Relaxed structures from a DFT study of one Bi atom on free-standing monolayer 1T-ZrS2 with one S vacancy in the upper face

They can include metastable forms and reference structures, such as a clean host or a free molecule. Learned potentials proposed many of the starting structures, and made any amorphous part.

A slab (BiS31Zr16, net moment 1 μB), relaxed in r2SCAN+rVV10:
48
Lattice="14.7135 0 0 -7.3568 12.7423 0 0 0 17" pbc="T T F"
S -0.003 2.147 6.708
S -5.516 11.695 6.708
S 5.512 11.696 6.71
S 7.353 2.131 6.82
S 3.758 2.217 6.794
S 10.947 2.216 6.795
S -1.87 5.321 6.786
S 1.867 5.321 6.791
S 5.508 5.347 6.846
S 9.2 5.348 6.843
S 7.352 8.432 6.785
S -3.699 8.481 6.79
S -0.001 8.518 6.773
S 3.695 8.482 6.795
S -1.827 11.726 6.764
S 1.826 11.725 6.765
Zr 1.872 1.085 8.043
Zr 12.842 1.085 8.044
Zr 7.355 10.556 8.047
Zr -0.005 4.298 8.195
Zr 7.355 4.263 8.232
Zr -1.846 7.45 8.199
Zr 1.843 7.449 8.202
Zr -3.647 10.638 8.193
Zr -0.002 10.639 8.196
Zr 3.642 10.639 8.197
Zr 5.52 1.075 8.287
Zr 9.197 1.076 8.288
Zr 3.665 4.239 8.313
Zr 11.044 4.238 8.311
Zr 5.498 7.432 8.314
Zr 9.215 7.431 8.311
S -1.794 3.172 9.646
S 1.789 3.164 9.647
S -0.004 6.385 9.646
S -1.84 9.584 9.644
S 1.835 9.585 9.647
S -5.554 9.655 9.618
S 5.555 9.657 9.623
S -3.716 12.732 9.608
S 3.708 12.731 9.613
S 7.353 0.008 9.697
S 5.522 3.205 9.721
S 9.188 3.206 9.722
S -3.654 6.419 9.715
S 3.648 6.418 9.718
S 7.355 6.382 9.721
Bi -0.013 0.174 10.292

A slab (BiS31Zr16, net moment 1 μB), relaxed in r2SCAN+rVV10:
48
Lattice="14.7135 0 0 -7.3568 12.7423 0 0 0 17" pbc="T T F"
S -0.002 2.137 6.671
S 3.777 2.183 6.716
S 10.932 2.183 6.717
S 7.354 8.379 6.716
S -5.51 11.676 6.671
S 5.505 11.676 6.672
S 7.355 2.134 6.835
S -1.874 5.31 6.774
S 1.869 5.31 6.774
S 5.524 5.305 6.835
S 9.186 5.306 6.835
S -3.697 8.468 6.774
S -0.002 8.496 6.751
S 3.693 8.468 6.774
S -1.826 11.71 6.774
S 1.821 11.71 6.775
Zr 1.927 1.115 7.963
Zr 12.783 1.114 7.964
Zr 7.355 10.515 7.964
Zr -0.002 4.268 8.163
Zr -1.837 7.437 8.202
Zr 1.832 7.437 8.202
Zr -3.664 10.61 8.163
Zr -0.002 10.614 8.202
Zr 3.661 10.611 8.163
Zr 5.536 1.057 8.278
Zr 9.173 1.057 8.28
Zr 7.355 4.248 8.3
Zr 3.682 4.27 8.278
Zr 11.029 4.269 8.279
Zr 5.5 7.419 8.278
Zr 9.209 7.418 8.278
S 3.582 0.006 9.589
S 11.127 0.006 9.591
S 1.794 3.104 9.59
S 12.915 3.104 9.591
S -0.002 6.35 9.636
S -1.862 9.569 9.636
S 1.856 9.569 9.636
S 5.566 9.636 9.59
S 9.143 9.637 9.589
S 5.502 3.179 9.718
S 9.207 3.179 9.719
S -3.66 6.384 9.717
S 3.656 6.384 9.717
S 7.355 6.388 9.718
S -0.003 12.72 9.717
Bi -0.002 0.001 10.329

A slab (BiS31Zr16, net moment 1 μB), relaxed in r2SCAN+rVV10:
48
Lattice="14.7135 0 0 -7.3568 12.7423 0 0 0 17" pbc="T T F"
Bi 13.543 0.674 6.067
S 3.853 2.203 7.813
S 10.695 2.32 7.768
S 7.375 8.303 7.811
S 0.104 1.995 7.878
S -1.893 5.319 7.903
S 1.849 5.311 7.903
S -3.702 8.477 7.936
S -0.02 8.507 7.893
S 3.682 8.486 7.903
S -1.836 11.711 7.937
S 1.804 11.722 7.903
S 5.682 11.655 7.88
S 7.325 2.183 8
S 5.535 5.298 8.003
S 9.129 5.307 7.999
S -5.542 11.694 7.958
Zr 12.517 1.27 8.918
Zr 2.212 1.145 9.156
Zr 7.472 10.252 9.154
Zr -0.046 4.351 9.33
Zr 1.836 7.435 9.295
Zr -1.862 7.451 9.342
Zr -0.027 10.629 9.342
Zr 3.567 10.606 9.328
Zr 3.7 4.305 9.44
Zr 5.479 7.384 9.439
Zr -3.643 10.599 9.385
Zr 5.624 1.061 9.472
Zr 9.105 1.088 9.451
Zr 7.336 4.26 9.539
Zr 10.966 4.315 9.451
Zr 9.249 7.341 9.47
S 11.162 0.051 10.64
S 12.893 3.052 10.641
S 1.767 3.072 10.676
S 5.581 9.675 10.675
S 3.644 0.002 10.818
S 0.006 6.344 10.796
S -1.814 9.542 10.815
S 1.866 9.565 10.796
S 9.177 9.585 10.817
S 5.477 3.186 10.921
S 9.193 3.188 10.933
S -3.636 6.382 10.932
S 3.641 6.393 10.887
S 7.336 6.406 10.921
S 0.013 12.7 10.932

A slab (BiS31Zr16, net moment 1 μB), relaxed in r2SCAN+rVV10:
48
Lattice="14.7135 0 0 -7.3568 12.7423 0 0 0 17" pbc="T T F"
Bi 7.352 9.534 5.88
S 7.354 8.001 7.91
S 3.839 2.232 8.016
S 10.868 2.232 8.017
S -5.481 11.796 7.998
S 5.474 11.797 7.999
S -3.675 8.471 8.083
S -0.003 8.501 8.076
S 3.67 8.472 8.082
S -1.818 11.726 8.11
S 1.812 11.726 8.11
S -0.003 2.056 8.174
S 7.354 2.16 8.196
S -1.861 5.295 8.153
S 1.854 5.295 8.153
S 5.498 5.258 8.185
S 9.21 5.258 8.186
Zr 7.354 10.33 8.837
Zr 2.117 1.224 9.302
Zr 12.59 1.224 9.303
Zr -1.825 7.427 9.537
Zr 1.819 7.428 9.535
Zr -3.675 10.615 9.488
Zr -0.003 10.602 9.536
Zr 3.669 10.615 9.489
Zr 5.596 1.052 9.645
Zr 9.112 1.053 9.645
Zr -0.003 4.248 9.575
Zr 5.43 7.391 9.618
Zr 9.278 7.391 9.619
Zr 3.713 4.317 9.682
Zr 7.354 4.259 9.7
Zr 10.994 4.317 9.683
S 5.687 9.659 10.725
S 9.02 9.659 10.725
S 3.584 0.01 10.928
S 11.122 0.01 10.928
S 1.832 3.083 10.968
S 12.876 3.083 10.968
S -0.003 6.36 11.002
S 7.354 6.412 11.028
S -1.883 9.574 10.968
S 1.877 9.574 10.968
S 5.515 3.162 11.106
S 9.192 3.162 11.107
S -3.659 6.4 11.12
S 3.653 6.4 11.119
S -0.003 12.692 11.107

A slab (BiS31Zr16, net moment 1 μB), relaxed in r2SCAN+rVV10:
48
Lattice="14.7135 0 0 -7.3568 12.7423 0 0 0 17" pbc="T T F"
Bi 6.666 11.033 5.916
S 7.373 8.147 7.831
S 3.882 2.261 7.963
S 10.89 2.272 7.967
S -5.451 11.817 7.976
S 5.422 11.842 7.969
S 0.008 2.081 8.116
S -1.841 5.343 8.109
S 1.885 5.323 8.093
S 5.558 5.291 8.146
S 9.188 5.3 8.13
S -3.652 8.507 8.054
S 0.014 8.531 8.06
S 3.685 8.51 8.054
S 1.824 11.729 8.102
S -1.795 11.755 8.083
S 7.383 2.19 8.165
Zr 7.363 10.336 8.878
Zr 2.155 1.251 9.235
Zr 12.62 1.349 9.299
Zr 0.026 4.295 9.521
Zr 1.845 7.436 9.49
Zr 5.515 7.411 9.545
Zr 9.223 7.441 9.545
Zr -1.835 7.478 9.501
Zr -0.023 10.649 9.509
Zr 3.608 10.583 9.522
Zr -3.689 10.653 9.473
Zr 5.628 1.084 9.618
Zr 9.149 1.088 9.594
Zr 3.746 4.349 9.634
Zr 10.994 4.389 9.615
Zr 7.378 4.287 9.676
S 5.696 9.704 10.701
S 9.039 9.694 10.721
S 11.189 0.027 10.859
S 3.6 0.063 10.896
S 1.848 3.122 10.899
S -1.822 3.18 10.94
S -1.866 9.61 10.944
S 0.01 6.399 10.954
S 7.367 6.444 11.036
S 1.862 9.577 10.97
S 5.527 3.207 11.075
S 9.224 3.203 11.058
S -3.668 6.444 11.057
S 3.685 6.44 11.053
S 0.029 12.741 11.084

A slab (BiS31Zr16, net moment 1 μB), relaxed in r2SCAN+rVV10:
48
Lattice="14.7135 0 0 -7.3568 12.7423 0 0 0 17" pbc="T T F"
S -1.898 5.255 6.082
S 1.842 5.277 6.071
S 9.119 5.267 6.114
S -3.757 8.474 6.081
S -0.043 8.472 6.069
S -1.867 11.702 6.071
S -0.056 2.077 6.183
S 3.666 2.12 6.187
S 7.343 2.096 6.204
S 5.484 5.316 6.205
S -5.589 11.659 6.183
S 11.059 1.984 6.324
S 7.246 8.589 6.323
S 3.658 8.608 6.358
S 1.925 11.609 6.359
Zr 0.015 4.319 7.533
Zr -1.899 7.402 7.464
Zr -3.613 10.599 7.53
Zr 1.837 1.062 7.617
Zr 10.958 4.276 7.561
Zr 1.731 7.345 7.55
Zr 9.179 7.356 7.56
Zr -0.131 10.572 7.55
Zr 5.452 1.032 7.659
Zr 9.044 1.054 7.67
Zr 3.618 4.211 7.66
Zr 7.313 4.226 7.706
Zr 5.432 7.312 7.672
Zr 12.952 1.407 7.842
Zr 7.69 10.516 7.843
Zr 3.283 10.39 8.081
S -0.106 6.354 9.003
S 11.013 6.361 8.998
S -1.91 9.479 9.003
S 7.293 12.708 9.042
S 11.16 0.005 9.116
S 1.777 3.183 9.066
S 5.458 3.154 9.11
S 9.161 3.173 9.097
S 3.585 6.342 9.099
S 7.327 6.35 9.098
S 5.582 9.664 9.122
S -3.714 12.693 9.066
S -0.074 12.681 9.098
S -1.86 3.354 9.189
S 1.46 9.34 9.232
S -5.384 9.458 9.189
Bi 4.309 10.989 10.931

A slab (BiS31Zr16, net moment 1 μB), relaxed in r2SCAN+rVV10:
48
Lattice="14.7135 0 0 -7.3568 12.7423 0 0 0 17" pbc="T T F"
S 3.787 7.938 6.757
Zr 2.132 9.728 6.825
S 1.408 12.056 6.756
S -0.026 8.483 6.945
S 1.839 5.107 7.087
S -1.819 5.272 7.138
S -3.703 8.535 7.139
S -2.019 11.785 7.087
S 11.179 2.087 7.235
S 7.253 2.21 7.192
S 5.539 5.18 7.193
S 9.167 5.296 7.151
S 7.394 8.641 7.237
S -0.07 2.019 7.343
S 3.606 2.084 7.275
S -5.645 11.675 7.345
Bi 4.59 11.146 7.993
Zr 9.143 1.136 8.487
Zr 1.932 7.256 8.504
Zr 5.553 7.353 8.49
Zr -1.788 7.466 8.491
Zr -0.11 10.79 8.502
Zr 0.054 4.293 8.617
Zr 11.03 4.305 8.57
Zr 9.241 7.403 8.571
Zr -3.614 10.647 8.619
Zr 5.481 1.092 8.7
Zr 3.686 4.203 8.698
Zr 7.355 4.248 8.726
Zr 1.827 1.058 8.797
Zr 12.9 1.317 8.992
Zr 7.588 10.517 8.994
S 1.92 9.607 9.377
S 5.382 9.575 9.877
S 3.625 12.62 9.875
S 7.385 0.041 10.037
S 9.227 3.157 10.045
S -3.637 6.397 9.995
S -0.003 6.39 9.982
S 3.726 6.377 10.039
S 7.346 6.415 10.046
S -1.826 9.548 9.983
S 1.823 3.219 10.153
S 5.511 3.184 10.168
S -1.887 3.362 10.243
S -5.39 9.431 10.244
S -3.66 12.716 10.154
S 7.328 12.729 10.244

A slab (BiS31Zr16, net moment 1 μB), relaxed in r2SCAN+rVV10:
48
Lattice="14.7135 0 0 -7.3568 12.7423 0 0 0 17" pbc="T T F"
Bi 5.324 11.748 6.706
S 10.986 2.05 7.35
S -1.892 5.304 7.278
S 1.793 5.291 7.301
S 9.102 5.288 7.281
S -3.727 8.478 7.281
S -0.062 8.477 7.28
S -1.905 11.704 7.284
S -0.048 2.068 7.388
S 3.617 2.116 7.352
S 7.306 2.107 7.352
S 5.454 5.299 7.352
S 3.663 8.496 7.389
S 7.25 8.552 7.377
S -5.659 11.676 7.377
S 1.839 11.69 7.352
Zr -0.052 4.233 8.711
Zr 10.997 4.208 8.681
Zr 1.787 7.417 8.711
Zr 9.148 7.393 8.688
Zr -3.708 10.612 8.69
Zr -0.026 10.603 8.687
Zr 5.461 1.043 8.798
Zr 1.798 1.08 8.801
Zr 9.112 1.065 8.805
Zr 3.62 4.235 8.802
Zr 7.305 4.238 8.795
Zr -1.893 7.418 8.772
Zr 5.442 7.392 8.802
Zr 7.369 10.566 8.944
Zr 12.83 1.079 8.957
Zr 3.601 10.581 8.958
S 1.768 3.195 10.234
S 5.458 3.175 10.224
S 9.161 3.196 10.208
S 12.795 3.284 10.203
S -0.046 6.352 10.182
S 3.595 6.36 10.234
S 7.338 6.357 10.205
S 10.957 6.359 10.154
S 1.677 9.507 10.206
S 9.207 9.504 10.211
S -1.908 9.56 10.156
S -3.716 12.698 10.207
S -0.065 12.7 10.211
S 5.464 9.539 10.287
S 3.618 12.732 10.294
S 7.306 12.73 10.286

A slab (BiS31Zr16, net moment 1 μB), relaxed in r2SCAN+rVV10:
48
Lattice="14.7135 0 0 -7.3568 12.7423 0 0 0 17" pbc="T T F"
Bi 3.824 12.08 6.181
S 10.654 2.481 7.474
S 0.075 2.073 7.596
S 5.997 11.574 7.55
S 1.469 11.789 7.578
S 3.863 2.211 7.678
S 1.896 5.289 7.725
S 3.721 8.334 7.652
S 7.258 2.21 7.849
S -1.886 5.362 7.763
S 7.409 8.302 7.783
S -0.042 8.502 7.768
S 5.548 5.293 7.879
S 9.116 5.369 7.911
S -3.718 8.494 7.924
S -5.502 11.664 7.906
S -1.908 11.719 7.891
Zr 12.535 1.156 8.396
Zr 3.712 10.65 8.735
Zr 2.094 1.206 8.899
Zr 0 4.246 9.065
Zr 7.4 10.269 9.118
Zr 9.112 1.115 9.16
Zr -1.836 7.445 9.249
Zr 1.824 7.46 9.151
Zr 3.695 4.313 9.308
Zr 11.047 4.251 9.273
Zr 5.462 7.396 9.31
Zr 0.023 10.606 9.256
Zr 5.574 1.059 9.367
Zr 7.342 4.274 9.412
Zr 9.272 7.342 9.449
Zr -3.656 10.642 9.376
S 11.206 0.026 10.194
S 12.88 2.904 10.31
S 1.761 3.077 10.539
S 1.986 9.61 10.474
S 5.455 9.664 10.52
S 0.038 6.291 10.594
S 7.442 0.013 10.727
S 3.56 0.105 10.674
S 9.22 3.121 10.712
S 3.611 6.402 10.728
S -1.788 9.55 10.734
S 5.454 3.198 10.8
S -3.604 6.326 10.799
S 7.294 6.391 10.819
S 9.137 9.568 10.77

A slab (BiS31Zr16, net moment 1 μB), relaxed in r2SCAN+rVV10:
48
Lattice="14.7135 0 0 -7.3568 12.7423 0 0 0 17" pbc="T T F"
S 0.055 2.149 6.648
S 10.842 2.186 6.729
S 5.512 11.63 6.653
S 3.828 2.162 6.784
S -1.895 5.348 6.759
S 1.897 5.327 6.814
S 3.678 8.436 6.759
S 7.319 8.382 6.804
S -3.731 8.511 6.84
S -0.023 8.522 6.812
S -5.566 11.69 6.8
S 5.518 5.235 6.898
S 9.146 5.334 6.89
S -1.84 11.736 6.901
S 1.813 11.737 6.869
S 7.362 2.113 6.965
Zr 12.807 1.139 7.808
Zr 2.008 1.194 8.001
Zr 3.663 10.538 8.125
Zr 7.329 10.539 8.112
Zr -0.033 4.297 8.152
Zr -1.855 7.464 8.239
Zr 11.038 4.282 8.284
Zr 1.821 7.423 8.253
Zr 5.525 7.459 8.289
Zr -3.698 10.619 8.258
Zr 0.004 10.619 8.292
Zr 5.563 1.051 8.433
Zr 9.19 1.102 8.374
Zr 3.7 4.336 8.37
Zr 7.346 4.266 8.411
Zr 9.187 7.41 8.351
S -1.8 3.141 9.524
S 1.75 3.087 9.612
S 3.991 12.708 9.648
S 3.528 0.049 9.687
S -0.026 6.347 9.664
S 5.417 9.531 9.68
S -1.876 9.564 9.713
S 1.876 9.572 9.672
S 9.117 9.65 9.681
S 5.501 3.204 9.825
S 9.246 3.188 9.8
S -3.671 6.379 9.752
S 3.613 6.385 9.781
S 7.346 6.403 9.8
S 0.034 12.716 9.834
Bi 6.613 12.615 10.352

A slab (BiS31Zr16, net moment 1 μB), relaxed in r2SCAN+rVV10:
48
Lattice="14.7135 0 0 -7.3568 12.7423 0 0 0 17" pbc="T T F"
S 3.85 2.226 6.756
S 7.353 8.292 6.756
S -3.651 8.436 6.845
S 0.038 8.471 6.832
S -5.502 11.67 6.754
S -1.776 11.683 6.845
S 7.415 2.107 7.019
S 1.872 5.24 6.955
S -1.748 5.276 6.964
S 5.603 5.258 7.006
S 9.238 5.264 7.019
S 3.753 8.499 6.955
S 1.912 11.615 6.963
S -0.094 2.081 7.127
S 5.506 11.78 7.127
S 11.162 2.049 7.627
Zr 2.115 1.139 8.005
Zr 7.426 10.339 8.005
Zr -3.646 10.598 8.2
Zr 1.88 7.407 8.275
Zr -1.789 7.452 8.3
Zr 0.007 10.562 8.301
Zr 5.626 1.009 8.382
Zr 3.767 4.253 8.43
Zr 5.555 7.351 8.43
Zr 9.293 7.362 8.382
Zr 9.131 0.865 8.5
Zr 7.452 4.19 8.511
Zr 0.079 4.303 8.513
Zr 11.172 4.399 8.501
Zr 3.669 10.519 8.513
Bi 13.831 0.507 9.01
S -5.544 9.637 9.653
S -1.868 9.572 9.724
S -3.763 12.722 9.653
S 1.921 3.013 9.764
S 3.694 6.361 9.849
S 0.065 6.476 9.808
S 1.779 9.446 9.808
S 5.706 9.569 9.764
S 5.537 3.12 9.862
S 7.421 6.385 9.862
S -3.635 6.551 9.913
S -0.136 12.612 9.913
S 9.214 3.173 10.058
Zr 11.371 1.928 10.179
S -1.687 3.718 10.246
S 3.291 12.341 10.246

A slab (BiS31Zr16, net moment 1 μB), relaxed in r2SCAN+rVV10:
48
Lattice="14.7135 0 0 -7.3568 12.7423 0 0 0 17" pbc="T T F"
S 3.857 8.014 6.726
S 1.509 12.079 6.723
S 1.894 5.142 6.82
S -1.789 5.301 6.768
S 9.179 5.302 6.755
S -3.662 8.545 6.769
S 0.235 8.633 6.829
S -1.959 11.816 6.818
S 11.131 2.014 7.022
S 3.579 2.069 7.011
S 7.278 2.153 6.986
S 5.501 5.231 6.987
S 7.307 8.635 7.024
S -0.158 1.995 7.084
S -5.71 11.61 7.085
Zr 2.444 9.909 7.213
Zr -1.729 7.499 8.111
Zr 11.023 4.347 8.187
Zr 9.274 7.377 8.188
Zr 0.05 4.265 8.277
Zr 1.944 7.176 8.34
Zr -3.639 10.658 8.278
Zr -0.173 10.841 8.338
Zr 9.148 1.169 8.448
Zr 7.333 4.236 8.359
Zr 1.741 1.008 8.478
Zr 5.433 1.093 8.459
Zr 3.663 4.161 8.459
Zr 5.585 7.341 8.451
Zr 12.757 1.382 8.816
Zr 7.575 10.36 8.818
S -3.595 6.421 9.617
S 1.67 9.462 9.62
S -0.072 6.348 9.673
S -1.897 9.508 9.672
S 9.241 3.363 9.759
S 7.532 6.324 9.761
S 7.326 0.054 9.893
S 1.768 3.163 9.859
S 5.52 3.189 9.898
S -1.869 3.485 9.92
S 3.706 6.321 9.895
S -5.274 9.385 9.922
Bi 3.954 10.78 9.907
S 7.149 12.625 9.911
S -3.735 12.696 9.86
S 10.843 0.657 10.275
S 5.989 9.065 10.277
